Relaxed structures from a DFT study of As substituting for Si at the coincidence interface of B20 CoSi(001) with O-terminated α-quartz SiO2(0001)

They can include metastable forms and reference structures, such as a clean host or a free molecule. Learned potentials proposed many of the starting structures, and made any amorphous part.

A periodic cell (AsCo81O84Si115, net moment 22.2 μB), relaxed in r2SCAN with the first 53 atoms held:
281
Lattice="8.7644 0 0 -4.3822 17.5288 0 0.4487 0.4788 22.386" pbc="T T T"
Si 4.961 2.106 0.055
Si 5.24 7.024 0.192
Co 1.742 8.999 0.379
Si 0.798 11.449 0.407
Si 0.875 2.585 0.453
Si -3.545 15.672 0.505
Si 0.904 15.664 0.513
Co 1.72 0.313 0.612
Co 6.08 4.742 0.554
Co 1.71 4.808 0.555
Si 0.775 6.864 0.585
Co 6.117 9.206 0.722
Co 1.696 13.531 0.729
Co 6.09 0.322 0.773
Co -2.66 13.545 0.801
Si -0.496 4.602 1.247
Si 8.269 0.207 1.279
Si -0.508 8.976 1.32
Si 3.877 13.313 1.329
Si 3.868 0.141 1.441
Co 3.057 2.437 1.383
Si 3.843 4.599 1.356
Co -1.408 6.84 1.446
Co 3.075 6.915 1.446
Si 3.875 9.056 1.356
Co -1.292 11.284 1.366
Si -0.504 13.457 1.439
Co 7.423 2.461 1.516
Co 2.893 11.208 1.535
Co -1.381 15.606 1.588
Co 3.031 15.618 1.562
Si 5.923 9.866 20.24
Si 1.779 1.91 20.289
Si 1.935 6.838 20.293
Si 1.665 12.05 20.29
Si -2.712 14.77 20.303
Si 1.408 17.558 20.334
Si 5.902 5.007 20.362
O 5.599 11.293 20.96
O 2.257 5.487 21.055
O 2.32 0.68 21.152
O 5.605 1.396 21.216
O 0.958 2.953 21.24
O -2.026 13.551 21.185
O 5.63 6.295 21.336
O 5.339 15.816 21.296
O 1.158 16.252 21.252
O 1.503 8 21.426
O 6.083 8.739 21.401
O 1.635 10.843 21.438
O 1.351 13.187 21.415
O 6.093 3.86 21.544
Si -2.283 12.115 22.076
Co 0.819 1.57 2.697
Co 5.182 1.575 2.749
Si 1.704 3.799 2.693
Si 6.032 3.77 2.684
Co 0.807 5.924 2.73
Co 5.171 5.913 2.716
Si 6.026 8.149 2.744
Si 1.688 8.173 2.705
Co 0.77 10.276 2.667
Co 5.176 10.335 2.79
Si -2.736 12.513 2.775
Si 1.657 12.56 2.796
Co 5.147 14.698 2.799
Si -2.722 16.949 2.782
Si 1.691 16.936 2.811
Co 0.79 14.713 2.851
Si -1.339 5.958 3.534
Si -1.367 10.349 3.534
Si 3.039 1.593 3.562
Si 7.439 1.58 3.567
Co -0.422 3.71 3.645
Co 3.933 3.713 3.623
Si 3.044 5.971 3.553
Co -0.435 8.108 3.631
Co 3.928 8.104 3.643
Si 3.036 10.342 3.584
Si -1.36 14.734 3.644
Si 3.036 14.739 3.632
Co -0.453 12.468 3.67
Co 3.91 12.482 3.708
Co -0.43 16.88 3.712
Co 3.941 16.887 3.682
Co 1.729 0.286 4.932
Co 6.122 0.298 4.946
Co 1.744 4.636 4.885
Co 6.127 4.619 4.859
Si 0.864 6.772 4.947
Si 5.237 6.765 4.942
Co 1.717 9.05 4.889
Co 6.09 9.02 4.897
Co -2.673 13.416 4.939
Si 0.883 2.409 4.971
Si 5.23 2.407 4.962
Si 0.834 11.162 4.981
Si 5.244 11.171 4.99
Co 1.727 13.397 4.955
Si -3.547 15.563 5.018
Si 0.849 15.563 5.062
Si -0.502 4.612 5.749
Si 8.243 0.202 5.84
Co 7.361 2.469 5.824
Si 3.868 4.585 5.77
Co -1.386 6.828 5.77
Co 2.995 6.824 5.813
Si -0.542 8.988 5.758
Si 3.852 8.959 5.781
Co -1.388 11.222 5.846
Si -0.511 13.364 5.81
Si 3.859 13.377 5.832
Co -1.404 15.635 5.847
Si 3.843 0.215 5.851
Co 3.021 2.443 5.857
Co 2.943 11.238 5.864
Co 2.974 15.624 5.873
Co 0.76 1.549 7.102
Co 5.205 1.502 7.093
Co 0.832 5.903 7.086
Co 5.185 5.901 7.069
Si 6.049 8.147 7.104
Co 0.819 10.238 7.087
Co 5.13 10.289 7.104
Si 1.7 3.749 7.159
Si 6.069 3.729 7.212
Si 1.689 8.115 7.163
Si -2.736 12.534 7.193
Co 0.808 14.682 7.19
Co 5.147 14.714 7.168
Si -2.727 16.942 7.229
Si 1.664 16.935 7.34
Si 1.649 12.488 7.381
Si -1.4 14.65 7.829
Co -0.427 3.756 7.94
Si -1.288 6.009 7.917
Si 7.39 1.528 7.992
Co 3.927 3.751 8.021
Si 3.038 5.942 7.978
Co -0.455 8.112 7.95
Si 2.994 10.295 7.964
Si -1.259 10.409 8.023
Co 3.908 12.47 8.002
Co -0.541 12.573 8.04
Si 2.969 14.689 7.954
Si 3.154 1.593 8.055
Co 3.892 8.073 8.059
Co 3.896 16.919 8.124
Co -0.507 16.816 8.231
Co 6.22 4.759 9.202
Co 6.127 9.073 9.168
Co 1.705 0.437 9.259
Co 1.663 4.638 9.308
Si 5.335 6.851 9.298
Si 0.805 6.811 9.449
Co 1.735 8.939 9.376
Co -2.735 13.396 9.356
Si 0.674 2.432 9.541
Co 0.658 11.136 9.518
Si 5.223 11.128 9.458
Co 1.746 15.996 9.475
Co 5.457 0.841 9.635
Co 1.931 13.382 9.581
Si -2.62 15.745 9.61
Co -0.262 14.544 9.778
Co 7.134 2.68 9.86
Co 4.046 15.044 9.854
Si -0.525 9.114 10.029
Co 2.954 11.079 10.014
As 4.133 4.681 10.138
Co -1.332 7.007 10.147
Co 3.016 2.443 10.224
Si -0.507 4.732 10.21
Co 2.932 6.721 10.247
Si 4.013 9.047 10.164
Si 3.239 17.659 10.209
Si -1.047 12.371 10.406
Si -0.837 17.601 10.508
Si 4.064 12.918 10.612
Si 1.664 14.76 11.324
Si 5.702 2.081 11.453
Si 1.846 5.119 11.463
Si 1.627 10.039 11.461
O 4.043 8.072 11.585
O 3.838 17.675 11.764
O 0.162 4.959 11.936
O 7.1 6.827 12.02
O -1.313 12.083 12.015
O 4.25 2.661 12.063
O 0.183 14.852 12.087
O -1.14 17.045 12.052
O 4.327 12.8 12.241
O 0.166 9.961 12.266
O 2.626 14.769 12.646
O 2.491 4.466 12.812
O 2.507 9.704 12.82
O 6.527 1.831 12.854
Si -0.719 6.01 12.97
Si 7.891 0.972 13.126
Si 3.628 8.584 13.095
Si -0.571 11.142 13.107
Si -0.458 15.986 13.077
Si 3.631 3.457 13.36
Si 3.675 13.761 13.356
O 0.36 1.918 13.597
O 0.453 6.852 13.696
O 4.878 9.251 13.83
O 0.493 12.051 13.91
O 0.643 16.795 13.923
O 7.325 5.033 14.032
O 3.018 7.381 13.987
O 4.801 14.68 14.013
O 4.771 4.289 14.103
O -1.546 10.386 14.116
O -1.436 15.219 14.092
O 2.915 2.352 14.276
O 3.161 17.495 14.34
O 2.96 12.847 14.468
Si 1.427 2.013 14.826
Si 1.634 7.048 14.776
Si 6.04 9.613 14.876
Si -2.665 14.621 14.947
Si 6.109 4.559 14.973
Si 1.774 17.061 15.046
Si 1.599 12.242 15.073
O 1.479 0.569 15.519
O -2.407 13.105 15.468
O 1.831 5.695 15.618
O 6.563 8.241 15.557
O 6.52 3.195 15.719
O 1.954 10.82 15.733
O 1.239 8.27 15.752
O 2.076 15.688 15.831
O 1.047 3.173 15.883
O 5.643 0.707 16.037
O 5.786 5.732 16.033
O 5.507 10.628 16.015
O 1.031 13.275 16.185
O -2.955 15.53 16.236
Si 1.479 9.585 16.647
Si 5.868 12.081 16.632
Si 1.42 4.537 16.67
Si 6.087 7.176 16.683
Si -3.015 17.057 16.741
Si 5.998 2.099 16.793
Si 1.47 14.658 16.915
O 4.71 7.703 17.339
O 4.512 12.603 17.332
O 0.093 9.99 17.369
O 4.691 2.684 17.528
O 0.088 4.954 17.482
O 4.348 17.236 17.524
O 0.162 15.326 17.566
O 2.69 4.377 17.651
O 2.625 9.305 17.74
O -1.695 11.931 17.714
O -1.709 17.277 17.659
O 7.19 1.854 17.849
O 7.255 7.041 17.792
O 2.615 14.344 18.012
Si 3.811 8.472 18.433
Si -0.632 10.951 18.44
Si 3.783 3.573 18.529
Si -0.67 16.366 18.489
Si 8.164 0.795 18.589
Si -0.535 5.99 18.555
Si 3.781 13.364 18.552
O 0.698 1.553 19.134
O 0.348 17.441 19.129
O 4.733 9.533 19.231
O 0.468 11.845 19.226
O 4.754 4.63 19.313
O 0.663 6.781 19.271
O 4.91 14.188 19.335
O 3.204 7.409 19.465
O -1.425 9.999 19.482
O 3.059 12.269 19.521
O -1.499 15.442 19.51
O 3.048 2.636 19.585
O 7.317 5.178 19.622
O 2.914 17.577 19.731

A periodic cell (AsCo81O84Si115, net moment 23.2 μB), relaxed in r2SCAN with the first 53 atoms held:
281
Lattice="8.7644 0 0 -4.3822 17.5288 0 0.4487 0.4788 22.386" pbc="T T T"
Si 4.961 2.106 0.055
Si 5.24 7.024 0.192
Co 1.742 8.999 0.379
Si 0.798 11.449 0.407
Si 0.875 2.585 0.453
Si -3.545 15.672 0.505
Si 0.904 15.664 0.513
Co 1.72 0.313 0.612
Co 6.08 4.742 0.554
Co 1.71 4.808 0.555
Si 0.775 6.864 0.585
Co 6.117 9.206 0.722
Co 1.696 13.531 0.729
Co 6.09 0.322 0.773
Co -2.66 13.545 0.801
Si -0.496 4.602 1.247
Si 8.269 0.207 1.279
Si -0.508 8.976 1.32
Si 3.877 13.313 1.329
Si 3.868 0.141 1.441
Co 3.057 2.437 1.383
Si 3.843 4.599 1.356
Co -1.408 6.84 1.446
Co 3.075 6.915 1.446
Si 3.875 9.056 1.356
Co -1.292 11.284 1.366
Si -0.504 13.457 1.439
Co 7.423 2.461 1.516
Co 2.893 11.208 1.535
Co -1.381 15.606 1.588
Co 3.031 15.618 1.562
Si 5.923 9.866 20.24
Si 1.779 1.91 20.289
Si 1.935 6.838 20.293
Si 1.665 12.05 20.29
Si -2.712 14.77 20.303
Si 1.408 17.558 20.334
Si 5.902 5.007 20.362
O 5.599 11.293 20.96
O 2.257 5.487 21.055
O 2.32 0.68 21.152
O 5.605 1.396 21.216
O 0.958 2.953 21.24
O -2.026 13.551 21.185
O 5.63 6.295 21.336
O 5.339 15.816 21.296
O 1.158 16.252 21.252
O 1.503 8 21.426
O 6.083 8.739 21.401
O 1.635 10.843 21.438
O 1.351 13.187 21.415
O 6.093 3.86 21.544
Si -2.283 12.115 22.076
Co 0.814 1.566 2.695
Co 5.18 1.574 2.745
Si 1.7 3.798 2.689
Si 6.032 3.77 2.681
Co 0.805 5.925 2.728
Co 5.169 5.914 2.714
Si 6.023 8.147 2.743
Si 1.683 8.172 2.705
Co 0.767 10.276 2.667
Co 5.171 10.333 2.789
Si -2.74 12.511 2.775
Si 1.652 12.557 2.794
Co 0.786 14.713 2.849
Co 5.144 14.696 2.798
Si -2.724 16.945 2.777
Si 1.688 16.934 2.809
Si -1.341 5.959 3.533
Si 3.04 5.968 3.549
Si -1.373 10.345 3.533
Si 3.038 1.589 3.555
Si 7.433 1.577 3.567
Co -0.426 3.709 3.637
Co 3.929 3.711 3.617
Co -0.442 8.108 3.633
Co 3.922 8.102 3.642
Si 3.028 10.34 3.584
Si -1.367 14.729 3.643
Si 3.033 14.735 3.629
Co -0.46 12.467 3.668
Co 3.903 12.479 3.708
Co -0.436 16.874 3.71
Co 3.943 16.884 3.68
Co 1.725 0.284 4.924
Co 6.116 0.287 4.945
Co 1.735 4.632 4.878
Co 6.125 4.624 4.851
Si 0.853 6.767 4.943
Si 5.233 6.763 4.94
Co 1.708 9.046 4.891
Co 6.083 9.014 4.897
Co -2.68 13.408 4.945
Si 0.871 2.404 4.962
Si 5.229 2.404 4.952
Si 0.824 11.161 4.976
Si 5.234 11.166 4.986
Co 1.718 13.395 4.95
Si -3.554 15.552 5.019
Si 0.843 15.558 5.059
Si -0.51 4.605 5.746
Si 8.236 0.196 5.836
Co 3.01 2.423 5.841
Co 7.358 2.462 5.803
Si 3.863 4.574 5.754
Co -1.388 6.828 5.789
Co 2.983 6.82 5.804
Si -0.556 8.982 5.763
Si 3.844 8.956 5.776
Co -1.401 11.22 5.848
Si -0.52 13.357 5.811
Si 3.848 13.371 5.834
Co -1.413 15.628 5.844
Si 3.84 0.205 5.851
Co 2.929 11.24 5.865
Co 2.971 15.614 5.87
Co 0.766 1.534 7.091
Co 5.21 1.502 7.077
Si 1.683 3.734 7.13
Co 0.818 5.897 7.088
Co 5.176 5.884 7.064
Si 6.034 8.133 7.111
Co 0.788 10.246 7.079
Co 5.118 10.288 7.097
Si 6.081 3.728 7.197
Si 1.669 8.117 7.152
Si -2.752 12.527 7.202
Co 0.789 14.676 7.182
Co 5.134 14.702 7.173
Si -2.73 16.933 7.228
Si 1.66 16.932 7.326
Si 1.634 12.491 7.381
Si -1.411 14.647 7.83
Co -0.432 3.767 7.939
Si 3.026 5.936 7.935
Si 7.445 5.978 7.928
Si 7.397 1.524 7.972
Si 3.152 1.579 8.046
Co 3.933 3.71 7.959
Co -0.479 8.115 7.993
Co 3.892 8.06 8.031
Si 2.98 10.3 7.957
Si -1.296 10.386 8.011
Co 3.881 12.461 8.024
Si 2.944 14.689 7.955
Co -0.547 12.55 8.067
Co 3.894 16.908 8.126
Co -0.509 16.826 8.214
Co 6.153 4.713 9.238
Co 6.076 9.045 9.177
Co 1.703 0.438 9.255
Co 1.699 4.618 9.282
Si 5.258 6.794 9.334
Co 1.736 8.932 9.285
Si 0.812 6.773 9.422
Co -2.744 13.4 9.359
Si 0.685 2.426 9.529
Co 0.65 11.103 9.54
Si 5.223 11.133 9.457
Co 1.729 16.019 9.454
Co 5.426 0.894 9.616
Co 1.874 13.377 9.599
Si -2.661 15.749 9.599
Co 7.15 2.668 9.842
Co -0.289 14.6 9.781
Si 4.018 4.712 9.929
Co 4.015 15.009 9.859
Co -1.374 6.909 10.122
Si 3.96 9.038 10.145
Co 2.984 11.087 10.056
Co 3.026 2.499 10.21
Si -0.51 4.688 10.196
Co 2.952 6.686 10.219
As -0.586 9.1 10.185
Si 3.201 17.678 10.193
Si -1.036 12.452 10.417
Si -0.842 17.628 10.502
Si 4.08 12.903 10.675
Si 1.627 14.849 11.31
Si 5.688 2.183 11.41
Si 1.875 5.132 11.431
O 3.944 8.047 11.562
Si 2.071 10.527 11.838
O 3.789 17.708 11.753
O 0.192 4.95 11.908
O 4.262 2.863 11.987
O 7.014 6.705 12.002
O -1.313 12.133 12.017
O 0.174 14.873 12.133
O -1.119 17.092 12.053
O 4.387 12.95 12.306
O 0.62 10.479 12.534
O 2.647 14.909 12.589
O 6.456 1.868 12.833
O 2.51 4.573 12.823
Si -0.749 5.95 12.943
Si 7.817 1 13.11
Si 3.734 8.488 13.135
O 2.904 9.863 13.064
Si -0.531 15.993 13.091
Si -0.573 11.324 13.204
Si 3.619 3.523 13.348
Si 3.578 13.846 13.375
O 0.291 1.929 13.606
O 0.361 6.856 13.694
O 2.931 7.343 13.927
O 5.099 8.826 13.874
O -1.509 10.26 13.944
O 7.336 4.931 13.992
O -1.633 15.219 13.964
O 0.515 16.743 14.053
O 2.871 2.359 14.162
O 4.742 4.29 14.177
O 0.099 12.33 14.263
O 2.683 12.857 14.275
O 4.589 14.696 14.262
O 3.064 17.513 14.305
Si 1.41 2.016 14.786
Si 1.565 7.046 14.752
Si 6.154 9.533 14.855
Si 6.123 4.559 14.981
Si -2.744 14.64 14.977
Si 1.718 17.072 15.078
Si 1.446 12.334 15.157
O 1.496 0.571 15.481
O -2.44 13.126 15.466
O 1.766 5.706 15.612
O 1.225 8.29 15.716
O 6.763 8.319 15.73
O 1.834 10.862 15.679
O 6.526 3.212 15.759
O 1.076 3.165 15.872
O 5.512 10.644 15.85
O 2.098 15.727 15.881
O 5.864 5.796 15.98
O 5.615 0.73 16.065
O -2.864 15.56 16.283
O 1.133 13.309 16.391
Si 1.474 9.602 16.614
Si 5.848 12.053 16.585
Si 1.407 4.535 16.667
Si 6.146 7.199 16.724
Si -2.991 17.097 16.739
Si 5.986 2.116 16.82
Si 1.531 14.739 17.02
O 4.734 7.71 17.32
O 4.489 12.562 17.308
O 0.12 9.959 17.413
O 4.675 2.708 17.536
O 0.075 4.92 17.494
O 4.355 17.272 17.494
O 2.686 4.406 17.644
O 2.68 9.338 17.648
O 0.204 15.397 17.631
O -1.713 11.862 17.662
O -1.705 17.347 17.676
O 7.173 1.864 17.878
O 7.231 6.997 17.893
O 2.702 14.445 18.093
Si 3.818 8.484 18.4
Si -0.632 10.939 18.443
Si 3.769 3.599 18.533
Si 3.802 13.351 18.548
Si -0.684 16.422 18.515
Si 8.16 0.798 18.589
Si -0.53 5.94 18.592
O 0.691 1.551 19.142
O 4.738 9.535 19.22
O 0.449 11.855 19.236
O 0.321 17.501 19.158
O 4.75 4.654 19.309
O 0.664 6.752 19.281
O 4.964 14.126 19.324
O 3.174 7.437 19.429
O -1.423 9.999 19.493
O 3.046 12.264 19.498
O -1.518 15.477 19.509
O 3.034 2.659 19.585
O 7.34 5.117 19.661
O 2.909 17.554 19.714

A periodic cell (AsCo81O84Si115, net moment 21 μB), relaxed in r2SCAN with the first 53 atoms held:
281
Lattice="8.7644 0 0 -4.3822 17.5288 0 0.4487 0.4788 22.386" pbc="T T T"
Si 4.961 2.106 0.055
Si 5.24 7.024 0.192
Co 1.742 8.999 0.379
Si 0.798 11.449 0.407
Si 0.875 2.585 0.453
Si -3.545 15.672 0.505
Si 0.904 15.664 0.513
Co 1.72 0.313 0.612
Co 6.08 4.742 0.554
Co 1.71 4.808 0.555
Si 0.775 6.864 0.585
Co 6.117 9.206 0.722
Co 1.696 13.531 0.729
Co 6.09 0.322 0.773
Co -2.66 13.545 0.801
Si -0.496 4.602 1.247
Si 8.269 0.207 1.279
Si -0.508 8.976 1.32
Si 3.877 13.313 1.329
Si 3.868 0.141 1.441
Co 3.057 2.437 1.383
Si 3.843 4.599 1.356
Co -1.408 6.84 1.446
Co 3.075 6.915 1.446
Si 3.875 9.056 1.356
Co -1.292 11.284 1.366
Si -0.504 13.457 1.439
Co 7.423 2.461 1.516
Co 2.893 11.208 1.535
Co -1.381 15.606 1.588
Co 3.031 15.618 1.562
Si 5.923 9.866 20.24
Si 1.779 1.91 20.289
Si 1.935 6.838 20.293
Si 1.665 12.05 20.29
Si -2.712 14.77 20.303
Si 1.408 17.558 20.334
Si 5.902 5.007 20.362
O 5.599 11.293 20.96
O 2.257 5.487 21.055
O 2.32 0.68 21.152
O 5.605 1.396 21.216
O 0.958 2.953 21.24
O -2.026 13.551 21.185
O 5.63 6.295 21.336
O 5.339 15.816 21.296
O 1.158 16.252 21.252
O 1.503 8 21.426
O 6.083 8.739 21.401
O 1.635 10.843 21.438
O 1.351 13.187 21.415
O 6.093 3.86 21.544
Si -2.283 12.115 22.076
Co 0.817 1.563 2.697
Co 5.183 1.57 2.748
Si 1.702 3.797 2.691
Si 6.033 3.767 2.681
Co 0.808 5.924 2.727
Co 5.17 5.911 2.714
Si 6.025 8.145 2.743
Si 1.687 8.17 2.704
Co 0.769 10.274 2.668
Co 5.173 10.33 2.794
Si -2.738 12.51 2.78
Si 1.657 12.558 2.799
Co 5.147 14.695 2.8
Si -2.721 16.942 2.779
Si 1.69 16.931 2.811
Co 0.789 14.71 2.854
Si -1.339 5.953 3.531
Si 3.042 5.966 3.55
Si -1.369 10.345 3.537
Si 3.042 1.587 3.557
Si 7.437 1.575 3.567
Co -0.422 3.706 3.639
Co 3.933 3.707 3.62
Co -0.439 8.101 3.629
Co 3.929 8.099 3.646
Si 3.034 10.341 3.587
Si -1.364 14.726 3.649
Si 3.038 14.731 3.634
Co -0.452 12.466 3.675
Co 3.907 12.476 3.717
Co -0.432 16.869 3.717
Co 3.949 16.88 3.685
Co 1.734 0.28 4.927
Co 6.126 0.282 4.946
Co 1.742 4.629 4.882
Co 6.128 4.617 4.852
Si 0.859 6.763 4.942
Si 5.234 6.756 4.943
Co 1.72 9.04 4.884
Co 6.087 9.009 4.899
Co -2.674 13.404 4.949
Si 0.879 2.401 4.964
Si 5.234 2.397 4.956
Si 0.835 11.158 4.98
Si 5.236 11.162 5.004
Co 1.729 13.393 4.963
Si -3.545 15.547 5.025
Si 0.847 15.552 5.067
Si -0.505 4.6 5.749
Si 8.248 0.191 5.838
Co 3.016 2.418 5.845
Co 7.366 2.459 5.805
Si 3.87 4.571 5.759
Co -1.391 6.812 5.778
Co 2.991 6.815 5.807
Si -0.547 8.969 5.752
Si 3.852 8.957 5.787
Co -1.399 11.199 5.839
Si -0.523 13.349 5.828
Si 3.848 0.2 5.86
Co 2.944 11.237 5.878
Si 3.859 13.363 5.859
Co -1.404 15.619 5.86
Co 2.977 15.61 5.877
Co 0.777 1.529 7.093
Co 5.229 1.501 7.081
Si 1.692 3.727 7.136
Co 0.829 5.888 7.086
Co 5.189 5.879 7.073
Si 6.041 8.129 7.117
Co 0.82 10.213 7.059
Co 5.127 10.279 7.119
Si 6.088 3.722 7.204
Si 1.69 8.104 7.155
Si -2.734 12.534 7.219
Co 0.796 14.67 7.19
Co 5.15 14.704 7.17
Si -2.715 16.922 7.243
Si 1.682 16.927 7.334
Si 1.645 12.481 7.393
Co -0.424 3.762 7.949
Si 3.036 5.925 7.943
Si 7.453 5.968 7.932
Co -0.457 8.069 7.938
Si -1.38 14.649 7.88
Si 7.407 1.521 7.973
Co 3.939 3.706 7.962
Si 2.972 10.29 7.973
Si -1.239 10.364 8.007
Co -0.56 12.514 8.025
Si 2.946 14.675 7.96
Si 3.17 1.572 8.055
Co 3.893 8.056 8.058
Co 3.911 12.47 8.066
Co 3.911 16.911 8.122
Co -0.474 16.853 8.178
Co 6.162 4.704 9.243
Co 6.123 9.037 9.185
Co 1.706 0.438 9.255
Co 1.706 4.611 9.29
Si 5.308 6.799 9.339
Si 0.814 6.779 9.442
Co 1.735 8.896 9.379
Co -2.673 13.455 9.388
Si 0.693 2.423 9.535
Co 0.709 11.093 9.467
Co 1.79 16.033 9.478
Co 5.418 0.881 9.64
Co 1.745 13.365 9.646
As 5.307 11.149 9.74
Si -2.66 15.763 9.696
Co 7.155 2.657 9.848
Si 4.034 4.704 9.932
Co -0.369 14.944 9.908
Co 4.011 15.011 9.851
Si -0.51 9.056 10.004
Co 2.972 11.036 10.047
Co -1.33 6.959 10.132
Co 3.042 2.482 10.217
Si -0.505 4.708 10.196
Co 2.965 6.667 10.229
Si 3.954 8.963 10.157
Si 3.24 17.704 10.202
Si -0.686 12.672 10.382
Si -0.849 17.56 10.527
Si 3.92 12.965 10.653
Si 5.703 2.158 11.432
Si 1.89 5.102 11.435
Si 1.626 14.87 11.354
Si 1.616 10.003 11.453
O 4.028 8.018 11.592
O 3.817 17.707 11.769
O 0.207 4.943 11.912
O -1.119 12.255 11.936
O 4.277 2.835 12.003
O 7.115 6.785 12.007
O -1.163 17.18 12.132
O 0.164 14.994 12.159
O 0.158 10.015 12.252
O 4.229 12.81 12.267
O 2.594 14.826 12.675
O 6.505 1.88 12.846
O 2.532 4.563 12.83
O 2.479 9.652 12.818
Si -0.684 5.985 12.951
Si 7.871 1.016 13.122
Si 3.626 8.559 13.098
Si -0.546 11.235 13.06
Si -0.485 16.116 13.152
Si 3.652 3.525 13.358
Si 3.642 13.817 13.382
O 0.348 1.958 13.592
O 0.471 6.851 13.678
O 4.873 9.254 13.806
O 0.514 12.068 13.944
O 7.37 5 14.014
O 3.038 7.368 14.013
O -1.624 10.512 13.996
O 4.817 14.713 13.98
O 0.619 16.911 14
O 4.792 4.31 14.143
O 2.917 2.385 14.212
O -1.449 15.328 14.164
O 3.156 17.547 14.348
O 2.957 12.925 14.529
Si 1.44 2.041 14.798
Si 1.635 7.06 14.777
Si 6.039 9.687 14.823
Si 6.148 4.591 14.98
Si -2.687 14.683 14.967
Si 1.606 12.276 15.111
Si 1.788 17.114 15.091
O 1.52 0.596 15.491
O 6.598 8.344 15.545
O -2.402 13.175 15.491
O 1.822 5.721 15.638
O 1.235 8.304 15.723
O 6.547 3.245 15.764
O 1.983 10.853 15.76
O 2.079 15.714 15.836
O 1.077 3.189 15.876
O 5.847 5.815 15.984
O 5.497 10.695 15.963
O 5.699 0.745 16.115
O 1.016 13.299 16.22
O -3.041 15.576 16.252
Si 1.484 9.603 16.643
Si 5.863 12.124 16.626
Si 1.408 4.555 16.678
Si 6.124 7.254 16.656
Si -3.044 17.111 16.731
Si 6.003 2.161 16.839
Si 1.463 14.692 16.925
O 4.735 7.74 17.323
O 4.502 12.63 17.329
O 0.094 10.012 17.357
O 4.656 2.735 17.505
O 0.06 4.965 17.466
O 4.299 17.347 17.463
O 0.151 15.373 17.554
O 2.655 4.411 17.689
O 2.618 9.294 17.74
O -1.706 11.937 17.711
O -1.752 17.294 17.679
O 7.281 7.094 17.776
O 7.155 1.954 17.947
O 2.606 14.376 18.028
Si 3.815 8.472 18.429
Si -0.638 10.96 18.435
Si 3.762 3.598 18.539
Si -0.542 6.013 18.542
Si -0.692 16.39 18.493
Si 8.14 0.846 18.597
Si 3.77 13.383 18.552
O 0.696 1.56 19.14
O 0.329 17.457 19.142
O 4.724 9.535 19.24
O 0.46 11.847 19.232
O 4.743 4.639 19.324
O 0.665 6.779 19.268
O 4.904 14.195 19.339
O 3.207 7.4 19.454
O -1.431 10.001 19.471
O 3.052 12.277 19.512
O -1.5 15.441 19.507
O 3.047 2.635 19.587
O 7.302 5.202 19.602
O 2.909 17.573 19.718
